Relaxed structures from a DFT study of Al on Ga's site at the threading edge (a-type) dislocation in GaN (P63mc)

They can include metastable forms and reference structures, such as a clean host or a free molecule. Learned potentials proposed many of the starting structures, and made any amorphous part.

The defect in the dipole's cell (AlGa339N340, charge -2), relaxed in r2SCAN:
680
Lattice="27.1075 0 -0.0001 1.6682 27.6389 -0.0003 0 0 10.3674" pbc="T T T"
Ga 19.44 0.166 0.002
Ga 22.79 0.17 -0.001
Ga 16.048 0.335 0.007
Ga 26.207 0.353 0.001
Ga 2.514 0.545 0.002
Ga 12.659 0.531 0.004
Ga 5.912 0.702 0.003
Ga 9.273 0.699 0.003
Ga 17.817 2.939 0.001
Ga 21.126 2.884 0
Ga 24.443 2.935 0
Ga 0.714 3.091 0.001
Ga 14.461 3.098 0.002
Ga 4.136 3.292 0.002
Ga 11.057 3.306 0.002
Ga 7.6 3.468 0.004
Ga 18.037 8.441 0
Ga 21.158 8.383 -0.001
Ga 24.288 8.409 0
Ga 27.398 8.52 0.002
Ga 14.953 8.576 0.001
Ga 3.326 8.729 0.002
Ga 11.943 8.783 0
Ga 25.763 11.249 0
Ga 12.213 14.508 -0.001
Ga 6.106 14.614 0
Ga 9.176 14.632 0
Ga 13.769 17.243 -0.001
Ga 4.563 17.337 0.001
Ga 7.642 17.406 0.003
Ga 10.723 17.372 0.003
Ga 15.412 19.971 -0.001
Ga 2.949 20.051 -0.001
Ga 12.326 20.106 0.002
Ga 6.068 20.151 0.002
Ga 9.203 20.169 0.003
Ga 7.614 22.911 0.001
Ga 10.845 22.894 0.001
Ga 22.774 25.005 0.009
Ga 19.287 25.224 0.018
Ga 26.272 25.248 -0.001
Ga 2.577 25.449 -0.001
Ga 15.908 25.403 0.001
Ga 5.934 25.592 0.001
Ga 9.25 25.637 0.002
Ga 12.561 25.57 0.001
Ga 21.265 19.233 0.051
Ga 20.392 22.537 0.09
N 21.273 19.525 1.836
N 18.035 8.448 1.95
N 21.159 8.386 1.949
N 24.291 8.412 1.949
N 27.402 8.53 1.949
N 14.945 8.591 1.949
N 3.333 8.747 1.942
N 11.93 8.804 1.94
N 6.158 9.154 1.896
N 9.114 9.192 1.891
N 19.644 11.205 1.938
N 22.704 11.175 1.937
N 16.613 11.344 1.941
N 25.756 11.263 1.94
N 1.653 11.468 1.94
N 13.621 11.548 1.94
N 4.585 11.781 1.928
N 10.688 11.826 1.926
N 7.633 11.924 1.923
N 21.184 13.956 1.921
N 24.211 13.989 1.926
N 18.179 14.094 1.931
N 27.2 14.193 1.933
N 15.199 14.306 1.937
N 3.058 14.466 1.936
N 12.224 14.526 1.937
N 6.097 14.628 1.936
N 9.178 14.646 1.936
N 22.7 16.694 1.904
N 19.718 16.818 1.898
N 25.663 16.896 1.916
N 16.763 17.063 1.929
N 1.519 17.179 1.936
N 4.557 17.348 1.941
N 13.769 17.259 1.939
N 7.639 17.414 1.943
N 10.724 17.383 1.943
N 24.096 19.553 1.865
N 18.394 19.803 1.901
N 27.012 19.887 1.93
N 15.387 19.987 1.937
N 2.961 20.059 1.941
N 12.314 20.114 1.945
N 6.07 20.154 1.947
N 9.198 20.172 1.948
N 20.462 22.456 1.913
N 25.006 22.495 1.908
N 17.278 22.623 1.937
N 28.258 22.698 1.94
N 14.052 22.794 1.95
N 19.443 0.144 1.971
N 22.795 0.147 1.969
N 16.043 0.316 1.97
N 26.214 0.324 1.964
N 2.517 0.516 1.965
N 12.651 0.51 1.968
N 5.911 0.684 1.972
N 9.267 0.685 1.972
N 17.818 2.922 1.966
N 21.127 2.87 1.964
N 24.445 2.914 1.965
N 0.717 3.063 1.965
N 14.456 3.078 1.968
N 4.136 3.261 1.97
N 11.052 3.279 1.972
N 7.597 3.462 1.985
N 19.517 5.628 1.96
N 22.766 5.617 1.959
N 16.256 5.717 1.962
N 26.038 5.687 1.961
N 2.26 5.845 1.966
N 12.942 5.885 1.967
N 5.68 6.117 1.978
N 9.53 6.159 1.977
N 4.385 22.835 1.951
N 7.613 22.903 1.955
N 10.834 22.889 1.954
N 22.797 24.97 1.98
N 19.277 25.201 1.977
N 26.295 25.224 1.962
N 2.589 25.426 1.959
N 15.888 25.39 1.961
N 5.936 25.575 1.962
N 9.244 25.624 1.964
N 12.549 25.558 1.963
Ga 19.464 1.993 2.595
Ga 22.786 1.998 2.593
Ga 16.104 2.144 2.598
Ga 26.163 2.156 2.595
Ga 2.464 2.348 2.598
Ga 12.717 2.344 2.599
Ga 5.896 2.536 2.602
Ga 9.299 2.539 2.602
Ga 21.137 4.711 2.594
Ga 17.867 4.763 2.594
Ga 24.413 4.755 2.593
Ga 0.629 4.894 2.595
Ga 14.56 4.909 2.596
Ga 4.024 5.091 2.602
Ga 11.177 5.113 2.601
Ga 7.593 5.321 2.639
Ga 19.577 7.47 2.594
Ga 22.732 7.459 2.594
Ga 25.885 7.526 2.595
Ga 16.441 7.556 2.595
Ga 1.9 7.666 2.598
Ga 13.346 7.706 2.597
Ga 4.929 7.876 2.599
Ga 10.342 7.914 2.597
Ga 21.166 10.226 2.591
Ga 18.09 10.29 2.593
Ga 24.253 10.251 2.592
Ga 15.053 10.436 2.594
Ga 27.319 10.37 2.594
Ga 3.222 10.585 2.593
Ga 12.059 10.644 2.591
Ga 6.142 10.947 2.593
Ga 9.141 10.976 2.592
Ga 19.648 13.041 2.585
Ga 22.702 13.008 2.585
Ga 25.754 13.096 2.589
Ga 16.634 13.189 2.589
Ga 1.65 13.309 2.59
Ga 13.648 13.395 2.59
Ga 4.616 13.594 2.594
Ga 10.675 13.636 2.594
Ga 7.642 13.722 2.594
Ga 21.173 15.783 2.572
Ga 24.22 15.812 2.582
Ga 18.188 15.938 2.584
Ga 27.214 16.027 2.585
Ga 15.217 16.155 2.586
Ga 3.079 16.295 2.592
Ga 6.113 16.446 2.595
Ga 12.221 16.355 2.593
Ga 9.177 16.465 2.595
Ga 22.646 18.515 2.571
Ga 19.789 18.674 2.578
Ga 25.632 18.71 2.578
Ga 16.854 18.914 2.581
Ga 1.477 19.015 2.588
Ga 13.827 19.096 2.591
Ga 4.536 19.177 2.592
Ga 7.64 19.242 2.594
Ga 10.747 19.213 2.593
Ga 18.873 21.594 2.587
Ga 26.724 21.702 2.581
Ga 15.634 21.813 2.584
Ga 2.804 21.884 2.585
Ga 12.426 21.945 2.588
Ga 6.016 21.984 2.589
Ga 9.223 22.004 2.591
Ga 20.948 24.131 2.627
Ga 24.616 24.28 2.592
Ga 17.537 24.428 2.587
Ga 28.047 24.512 2.586
Ga 14.186 24.62 2.589
Ga 4.295 24.664 2.589
Ga 7.602 24.738 2.591
Ga 10.886 24.723 2.591
Ga 22.775 26.85 2.594
Ga 19.371 27.009 2.606
Ga 26.208 27.052 2.591
Ga 15.977 27.214 2.595
Ga 2.519 27.252 2.592
Ga 5.912 27.413 2.594
Ga 12.598 27.396 2.594
Ga 9.258 27.467 2.595
Ga 7.647 8.441 2.722
Ga 23.812 21.223 2.669
N 16.449 7.55 4.541
N 19.58 7.467 4.542
N 22.732 7.458 4.542
N 25.88 7.525 4.54
N 1.884 7.659 4.536
N 13.367 7.691 4.536
N 4.899 7.853 4.528
N 10.38 7.886 4.525
N 7.652 8.15 4.515
N 21.166 10.211 4.533
N 24.258 10.238 4.534
N 18.085 10.272 4.534
N 15.046 10.413 4.535
N 27.327 10.354 4.534
N 3.235 10.565 4.532
N 12.051 10.621 4.531
N 6.16 10.903 4.511
N 9.129 10.935 4.508
N 19.64 13.015 4.522
N 22.707 12.986 4.522
N 25.768 13.078 4.526
N 16.619 13.161 4.529
N 1.672 13.283 4.53
N 13.629 13.366 4.532
N 4.636 13.567 4.526
N 10.659 13.61 4.525
N 7.645 13.699 4.522
N 21.169 15.75 4.501
N 24.227 15.797 4.509
N 18.175 15.904 4.52
N 27.235 16.001 4.523
N 15.196 16.121 4.528
N 3.097 16.272 4.53
N 12.204 16.331 4.532
N 6.121 16.429 4.532
N 9.172 16.447 4.532
N 22.643 18.508 4.476
N 19.767 18.619 4.484
N 25.643 18.691 4.504
N 16.821 18.873 4.521
N 1.488 18.995 4.53
N 13.808 19.075 4.536
N 4.543 19.165 4.537
N 7.639 19.233 4.539
N 10.738 19.201 4.539
N 23.728 21.31 4.485
N 18.734 21.586 4.518
N 26.742 21.709 4.538
N 15.591 21.812 4.542
N 2.817 21.887 4.542
N 12.409 21.946 4.545
N 6.019 21.988 4.546
N 9.218 22.007 4.547
N 19.462 2.019 4.56
N 22.792 2.027 4.559
N 16.106 2.167 4.561
N 26.168 2.193 4.556
N 2.467 2.385 4.56
N 12.714 2.377 4.563
N 5.898 2.562 4.571
N 9.295 2.563 4.571
N 21.138 4.726 4.552
N 17.869 4.779 4.553
N 24.414 4.775 4.552
N 0.627 4.92 4.553
N 14.566 4.927 4.555
N 4.021 5.12 4.563
N 11.181 5.138 4.564
N 7.595 5.332 4.597
N 21.002 24.153 4.576
N 24.633 24.324 4.558
N 17.53 24.469 4.554
N 28.054 24.542 4.551
N 14.178 24.645 4.553
N 4.298 24.686 4.552
N 10.881 24.741 4.554
N 7.601 24.755 4.553
N 22.784 26.887 4.568
N 19.382 27.021 4.569
N 26.218 27.098 4.556
N 2.525 27.291 4.555
N 15.972 27.252 4.559
N 5.915 27.442 4.559
N 12.592 27.425 4.561
N 9.257 27.49 4.561
Ga 24.047 19.576 5.146
Ga 19.437 0.151 5.184
Ga 22.787 0.165 5.182
Ga 16.061 0.313 5.188
Ga 26.209 0.356 5.185
Ga 2.515 0.547 5.186
Ga 12.66 0.531 5.187
Ga 5.913 0.703 5.187
Ga 9.273 0.701 5.187
Ga 17.818 2.934 5.185
Ga 21.124 2.88 5.183
Ga 24.443 2.934 5.183
Ga 0.714 3.093 5.185
Ga 14.465 3.092 5.185
Ga 4.136 3.293 5.186
Ga 11.058 3.306 5.185
Ga 7.6 3.469 5.187
Ga 19.519 5.633 5.182
Ga 22.763 5.625 5.182
Ga 16.263 5.722 5.181
Ga 26.032 5.699 5.181
Ga 2.252 5.858 5.178
Ga 12.955 5.891 5.177
Ga 5.683 6.141 5.175
Ga 9.531 6.187 5.173
Ga 18.038 8.442 5.183
Ga 21.158 8.385 5.183
Ga 24.287 8.411 5.183
Ga 27.396 8.523 5.185
Ga 14.954 8.577 5.184
Ga 3.325 8.729 5.186
Ga 11.943 8.782 5.184
Ga 6.193 9.1 5.167
Ga 9.09 9.137 5.163
Ga 19.641 11.2 5.18
Ga 22.703 11.173 5.18
Ga 16.61 11.333 5.182
Ga 25.759 11.257 5.182
Ga 1.661 11.452 5.183
Ga 13.618 11.529 5.182
Ga 4.606 11.755 5.18
Ga 10.675 11.8 5.18
Ga 7.636 11.901 5.179
Ga 21.179 13.961 5.172
Ga 24.208 13.995 5.175
Ga 18.177 14.091 5.174
Ga 27.21 14.179 5.179
Ga 15.193 14.288 5.179
Ga 3.073 14.447 5.182
Ga 12.214 14.507 5.183
Ga 6.106 14.614 5.184
Ga 9.176 14.632 5.184
Ga 22.671 16.741 5.151
Ga 19.733 16.851 5.17
Ga 25.658 16.89 5.171
Ga 16.768 17.047 5.171
Ga 1.523 17.162 5.179
Ga 13.771 17.242 5.182
Ga 4.562 17.336 5.185
Ga 7.642 17.406 5.186
Ga 10.724 17.372 5.186
Ga 21.263 19.745 5.198
Ga 18.424 19.783 5.161
Ga 26.989 19.873 5.17
Ga 15.406 19.976 5.177
Ga 2.952 20.051 5.183
Ga 12.322 20.107 5.185
Ga 6.069 20.15 5.186
Ga 9.202 20.169 5.187
Ga 20.669 22.123 5.219
Ga 24.985 22.489 5.166
Ga 17.298 22.622 5.182
Ga 28.255 22.706 5.178
Ga 4.384 22.845 5.183
Ga 14.06 22.798 5.183
Ga 7.615 22.911 5.185
Ga 10.839 22.895 5.185
Ga 22.757 24.975 5.184
Ga 19.334 25.127 5.192
Ga 26.28 25.255 5.182
Ga 15.912 25.403 5.184
Ga 2.582 25.454 5.183
Ga 5.936 25.594 5.185
Ga 9.249 25.639 5.186
Ga 12.559 25.573 5.185
N 26.212 0.322 7.149
N 2.516 0.515 7.149
N 21.128 2.87 7.148
N 24.445 2.914 7.148
N 0.717 3.063 7.149
N 19.517 5.628 7.143
N 22.766 5.617 7.143
N 16.256 5.717 7.146
N 26.038 5.687 7.145
N 2.26 5.844 7.149
N 18.035 8.448 7.133
N 21.158 8.386 7.132
N 24.291 8.412 7.133
N 27.403 8.529 7.132
N 14.945 8.591 7.133
N 3.333 8.747 7.126
N 11.93 8.804 7.123
N 6.158 9.154 7.079
N 9.114 9.192 7.075
N 19.643 11.204 7.122
N 22.704 11.174 7.121
N 16.613 11.345 7.125
N 25.758 11.259 7.122
N 1.653 11.468 7.124
N 13.621 11.548 7.124
N 4.585 11.781 7.111
N 10.688 11.826 7.11
N 7.633 11.924 7.106
N 21.18 13.955 7.105
N 24.215 13.978 7.107
N 18.18 14.096 7.113
N 27.201 14.193 7.118
N 15.198 14.306 7.121
N 3.058 14.466 7.12
N 12.223 14.526 7.121
N 6.097 14.628 7.12
N 9.178 14.646 7.12
N 22.709 16.66 7.068
N 19.718 16.853 7.109
N 25.665 16.897 7.105
N 16.76 17.062 7.113
N 1.521 17.18 7.119
N 4.558 17.349 7.125
N 13.769 17.259 7.122
N 7.639 17.415 7.127
N 10.724 17.383 7.126
N 21.265 19.487 7.095
N 24.092 19.551 7.064
N 18.433 19.773 7.108
N 27.011 19.885 7.11
N 15.395 19.985 7.12
N 2.96 20.059 7.125
N 12.317 20.114 7.13
N 6.07 20.154 7.131
N 9.199 20.172 7.132
N 20.512 22.454 7.111
N 24.965 22.475 7.126
N 17.293 22.613 7.14
N 28.245 22.693 7.132
N 4.381 22.834 7.137
N 14.055 22.792 7.138
N 7.613 22.903 7.139
N 10.834 22.889 7.14
N 26.288 25.218 7.147
N 2.586 25.424 7.143
N 15.891 25.387 7.146
N 5.935 25.574 7.146
N 9.244 25.623 7.148
N 12.55 25.557 7.147
N 19.443 0.147 7.155
N 22.794 0.148 7.153
N 16.041 0.318 7.152
N 12.651 0.509 7.152
N 5.911 0.684 7.156
N 9.267 0.684 7.156
N 17.817 2.923 7.15
N 14.455 3.078 7.15
N 4.136 3.26 7.154
N 11.052 3.279 7.156
N 7.597 3.461 7.169
N 12.942 5.885 7.15
N 5.68 6.116 7.161
N 9.53 6.159 7.161
N 22.789 24.979 7.163
N 19.274 25.204 7.153
Ga 21.171 15.785 7.743
Ga 22.64 18.47 7.698
Al 19.809 18.668 7.697
Ga 18.934 21.594 7.708
Ga 20.93 24.141 7.748
Ga 19.464 1.995 7.777
Ga 22.786 1.998 7.776
Ga 16.103 2.146 7.779
Ga 26.162 2.155 7.778
Ga 2.463 2.347 7.782
Ga 12.717 2.343 7.782
Ga 5.896 2.536 7.785
Ga 9.299 2.538 7.785
Ga 21.137 4.712 7.777
Ga 17.867 4.764 7.777
Ga 24.413 4.755 7.777
Ga 0.629 4.894 7.779
Ga 14.559 4.91 7.778
Ga 4.024 5.09 7.785
Ga 11.177 5.113 7.784
Ga 7.593 5.32 7.823
Ga 19.577 7.47 7.777
Ga 22.732 7.459 7.777
Ga 25.885 7.525 7.778
Ga 16.441 7.556 7.779
Ga 1.9 7.665 7.781
Ga 13.346 7.706 7.781
Ga 4.929 7.876 7.783
Ga 10.342 7.914 7.781
Ga 21.165 10.225 7.774
Ga 18.089 10.29 7.776
Ga 24.253 10.251 7.775
Ga 15.053 10.436 7.777
Ga 27.32 10.368 7.777
Ga 3.223 10.585 7.777
Ga 12.059 10.644 7.775
Ga 6.142 10.947 7.777
Ga 9.141 10.976 7.775
Ga 19.646 13.04 7.766
Ga 22.701 13.008 7.765
Ga 25.757 13.091 7.77
Ga 16.635 13.191 7.77
Ga 1.651 13.309 7.773
Ga 13.648 13.395 7.773
Ga 4.616 13.594 7.777
Ga 10.675 13.637 7.777
Ga 7.643 13.722 7.778
Ga 24.226 15.799 7.755
Ga 18.189 15.941 7.752
Ga 27.216 16.028 7.768
Ga 15.217 16.156 7.769
Ga 3.079 16.296 7.775
Ga 6.113 16.447 7.778
Ga 12.221 16.355 7.776
Ga 9.177 16.465 7.778
Ga 25.628 18.716 7.761
Ga 16.867 18.916 7.757
Ga 1.474 19.016 7.77
Ga 13.832 19.096 7.771
Ga 4.535 19.177 7.776
Ga 7.64 19.242 7.777
Ga 10.749 19.213 7.777
Ga 23.671 21.221 7.836
Ga 26.695 21.693 7.762
Ga 15.644 21.81 7.759
Ga 2.796 21.883 7.77
Ga 12.428 21.944 7.772
Ga 6.014 21.984 7.774
Ga 9.223 22.004 7.775
Ga 24.599 24.278 7.77
Ga 17.545 24.425 7.759
Ga 28.041 24.509 7.77
Ga 14.189 24.619 7.77
Ga 4.293 24.663 7.773
Ga 7.601 24.737 7.775
Ga 10.886 24.723 7.775
Ga 22.774 26.852 7.771
Ga 19.368 27.014 7.769
Ga 26.205 27.049 7.774
Ga 15.978 27.213 7.776
Ga 2.517 27.25 7.776
Ga 5.911 27.412 7.778
Ga 12.599 27.395 7.778
Ga 9.258 27.466 7.779
Ga 7.647 8.441 7.905
N 22.727 18.405 9.627
N 19.729 18.573 9.589
N 19.462 2.027 9.743
N 22.792 2.03 9.742
N 16.102 2.179 9.742
N 26.167 2.191 9.739
N 2.466 2.383 9.744
N 12.713 2.377 9.746
N 21.139 4.728 9.736
N 17.869 4.782 9.737
N 24.415 4.775 9.736
N 0.627 4.918 9.737
N 14.564 4.93 9.738
N 4.021 5.119 9.747
N 11.18 5.138 9.748
N 19.58 7.468 9.725
N 22.732 7.458 9.725
N 25.881 7.523 9.724
N 16.448 7.55 9.724
N 1.885 7.657 9.72
N 13.366 7.692 9.72
N 4.899 7.853 9.711
N 10.379 7.886 9.709
N 7.652 8.15 9.699
N 21.165 10.209 9.717
N 24.26 10.235 9.717
N 18.083 10.27 9.718
N 27.331 10.35 9.718
N 15.044 10.412 9.718
N 3.236 10.565 9.716
N 12.05 10.622 9.715
N 6.16 10.903 9.695
N 9.128 10.935 9.692
N 19.636 13.009 9.705
N 22.711 12.979 9.704
N 25.778 13.067 9.709
N 16.613 13.156 9.711
N 1.674 13.284 9.714
N 13.628 13.367 9.716
N 4.637 13.567 9.709
N 10.659 13.611 9.709
N 7.645 13.699 9.706
N 21.175 15.732 9.681
N 24.255 15.765 9.688
N 18.152 15.886 9.692
N 27.238 16.005 9.706
N 15.194 16.125 9.712
N 3.098 16.273 9.714
N 12.204 16.332 9.716
N 6.121 16.429 9.715
N 9.172 16.448 9.716
N 25.635 18.704 9.689
N 16.838 18.883 9.704
N 1.483 18.997 9.713
N 13.817 19.077 9.718
N 4.541 19.166 9.72
N 7.639 19.234 9.723
N 10.741 19.201 9.722
N 23.541 21.316 9.69
N 18.866 21.586 9.697
N 26.688 21.701 9.719
N 15.631 21.806 9.723
N 2.798 21.887 9.727
N 12.424 21.945 9.73
N 6.014 21.988 9.73
N 9.221 22.007 9.731
N 20.972 24.246 9.735
N 24.612 24.321 9.738
N 17.537 24.468 9.735
N 28.044 24.537 9.735
N 14.182 24.641 9.736
N 4.295 24.685 9.736
N 10.883 24.739 9.737
N 7.601 24.754 9.737
N 22.782 26.898 9.75
N 19.372 27.063 9.742
N 26.214 27.092 9.74
N 2.522 27.287 9.739
N 15.972 27.252 9.742
N 5.914 27.44 9.743
N 12.592 27.423 9.744
N 9.257 27.489 9.744
N 5.898 2.561 9.754
N 9.295 2.562 9.755
N 7.594 5.331 9.781
Ga 9.09 9.137 10.347
Ga 19.705 16.781 10.339
Ga 24.038 19.586 10.319
Ga 18.441 19.771 10.346
Ga 24.911 22.47 10.323
Ga 19.519 5.634 10.366
Ga 22.763 5.626 10.366
Ga 16.262 5.724 10.365
Ga 26.032 5.698 10.365
Ga 2.252 5.857 10.362
Ga 12.954 5.892 10.361
Ga 5.682 6.14 10.359
Ga 9.531 6.187 10.357
Ga 6.193 9.1 10.35
Ga 19.64 11.195 10.364
Ga 22.705 11.166 10.364
Ga 16.607 11.329 10.365
Ga 1.662 11.452 10.366
Ga 13.617 11.529 10.365
Ga 4.606 11.755 10.364
Ga 10.674 11.8 10.363
Ga 7.636 11.902 10.363
Ga 21.179 13.941 10.356
Ga 24.22 13.97 10.362
Ga 18.168 14.076 10.361
Ga 27.212 14.18 10.362
Ga 15.191 14.289 10.362
Ga 3.074 14.447 10.366
Ga 22.708 16.651 10.354
Ga 25.661 16.894 10.351
Ga 16.763 17.048 10.357
Ga 1.525 17.163 10.363
Ga 26.986 19.873 10.358
Ga 17.313 22.622 10.361
Ga 28.224 22.699 10.354
Ga 4.374 22.844 10.365
Ga 14.078 22.795 10.366
